Relaxed structures: In0.5Ga0.5As/In0.875Al0.125As0.375P0.625 on InAs0.5P0.5(001)

Each layer is strained to the substrate's lattice, and an alloy is one quasirandom cell.

Bulk In0.5Ga0.5As, strained in its (001) plane (16 As, 8 Ga and 8 In atoms), relaxed in r2SCAN+rVV10:
32
Lattice="8.4655 0 0 0 8.4655 0 0 0 11.4893" pbc="T T T"
Ga 8.429 4.27 0.646
Ga 4.264 4.266 0.664
Ga 4.269 8.429 0.682
In 8.431 8.431 0.669
As 2.112 4.234 1.93
As 2.224 0.003 2.044
As 6.348 4.337 2.043
As 6.241 8.36 2.157
In 2.158 2.158 3.539
In 6.312 2.153 3.545
In 2.152 6.312 3.532
Ga 6.311 6.31 3.534
As 8.357 6.348 4.907
As 0.004 2.112 5.027
As 4.341 6.241 5.026
As 4.234 2.225 5.146
Ga 4.272 4.271 6.519
In 8.429 4.269 6.508
In 4.27 8.429 6.521
In 8.424 8.424 6.514
As 2.222 4.341 7.896
As 6.245 4.235 8.01
As 2.113 8.357 8.01
As 6.348 0.004 8.123
In 2.151 2.151 9.384
Ga 6.312 2.153 9.406
Ga 2.154 6.312 9.372
Ga 6.317 6.318 9.389
As 0.003 6.245 10.664
As 8.361 2.221 10.771
As 4.235 6.348 10.771
As 4.337 2.113 10.879

Bulk In0.875Al0.125As0.375P0.625, strained in its (001) plane (2 Al, 6 As, 14 In and 10 P atoms), relaxed in r2SCAN+rVV10:
32
Lattice="8.4655 0 0 0 8.4655 0 0 0 11.6245" pbc="T T T"
In 0 8.462 0.648
Al 4.239 8.459 0.648
Al 4.283 4.24 0.689
In 8.416 4.238 0.69
As 2.216 4.251 2.056
P 6.242 4.252 2.058
As 2.22 8.446 2.062
As 6.25 8.449 2.067
In 6.312 2.166 3.526
In 2.147 2.119 3.573
In 2.144 6.344 3.646
In 6.315 6.301 3.6
As 4.246 2.13 5.116
As 8.447 2.132 5.055
P 4.246 6.333 5.104
P 8.448 6.331 5.051
In 8.415 8.421 6.544
In 4.234 4.277 6.607
In 8.463 4.275 6.594
In 4.28 8.419 6.56
P 2.125 4.247 8.043
P 6.34 4.246 8.045
As 2.122 8.454 8.043
P 6.341 8.452 8.048
In 6.312 2.118 9.481
In 2.158 2.165 9.527
In 2.159 6.304 9.548
In 6.312 6.347 9.502
P 8.454 2.131 10.877
P 8.454 6.336 10.88
P 4.252 2.13 11.051
P 4.252 6.337 11.053

A superlattice of the two layers (4 Al, 35 As, 12 Ga, 32 In and 13 P atoms), relaxed in r2SCAN:
96
Lattice="8.4655 0 0 0 8.4655 0 0 0 34.6799" pbc="T T T"
Ga 8.443 4.301 0.622
Ga 4.247 4.3 0.684
Ga 4.258 8.393 0.698
In 8.432 8.404 0.662
As 2.1 4.256 1.947
As 6.356 4.333 2.027
As 2.214 8.452 2.056
As 6.243 8.36 2.154
In 2.153 2.159 3.53
In 6.316 2.154 3.539
Ga 6.313 6.305 3.528
In 2.145 6.314 3.562
As 8.346 6.347 4.92
As 0.004 2.111 5.025
As 4.347 6.239 5.032
As 4.233 2.226 5.138
Ga 4.274 4.268 6.524
In 8.426 4.265 6.511
In 4.272 8.432 6.522
In 8.419 8.426 6.518
As 2.219 4.338 7.897
As 6.246 4.232 8.016
As 2.11 8.357 8.01
As 6.348 0.007 8.129
In 2.147 2.15 9.388
Ga 6.314 2.154 9.417
Ga 2.15 6.31 9.372
Ga 6.32 6.318 9.393
As 0.004 6.241 10.677
As 8.361 2.227 10.787
As 4.233 6.347 10.765
As 4.334 2.114 10.877
Ga 4.264 4.268 12.148
Ga 8.427 4.272 12.166
Ga 4.267 8.426 12.164
In 8.435 8.431 12.165
As 2.131 4.235 13.435
As 2.23 0.003 13.532
As 6.324 4.342 13.556
As 6.237 8.356 13.634
In 6.284 2.136 15.03
In 2.192 2.152 15.037
In 2.182 6.319 15.03
Ga 6.281 6.328 15.044
As 8.367 6.338 16.358
As 0.001 2.126 16.463
As 4.331 6.328 16.594
As 4.244 2.135 16.699
In 8.451 8.431 17.923
Al 4.297 4.26 18.004
In 8.41 4.266 17.959
Al 4.257 8.439 17.954
As 2.208 4.277 19.343
As 2.213 8.419 19.341
P 6.256 4.259 19.369
As 6.258 8.442 19.38
In 2.144 2.119 20.84
In 6.317 2.168 20.83
In 6.32 6.301 20.919
In 2.142 6.345 20.962
As 4.237 2.131 22.403
As 8.458 2.132 22.35
P 4.245 6.333 22.415
P 8.45 6.332 22.368
In 8.418 8.426 23.849
In 0.001 4.271 23.9
In 4.233 4.273 23.911
In 4.278 8.424 23.862
As 2.122 8.457 25.348
P 6.343 8.455 25.349
P 2.125 4.246 25.353
P 6.342 4.243 25.351
In 6.317 2.116 26.787
In 2.156 2.163 26.835
In 6.317 6.35 26.807
In 2.155 6.307 26.854
P 8.454 2.13 28.192
P 8.455 6.337 28.198
P 4.252 2.123 28.349
P 4.251 6.343 28.353
In 0.004 -0.001 29.597
Al 4.284 4.238 29.596
In 8.415 4.235 29.633
Al 4.237 8.461 29.581
As 2.237 4.239 30.973
P 6.222 4.248 30.978
As 2.227 8.455 31.014
As 6.244 8.45 31.003
In 2.178 2.134 32.53
In 6.284 2.171 32.458
In 6.286 6.294 32.523
In 2.169 6.325 32.562
P 8.45 6.25 33.917
As 8.436 2.216 33.96
As 4.264 2.116 34.126
P 4.24 6.344 34.075
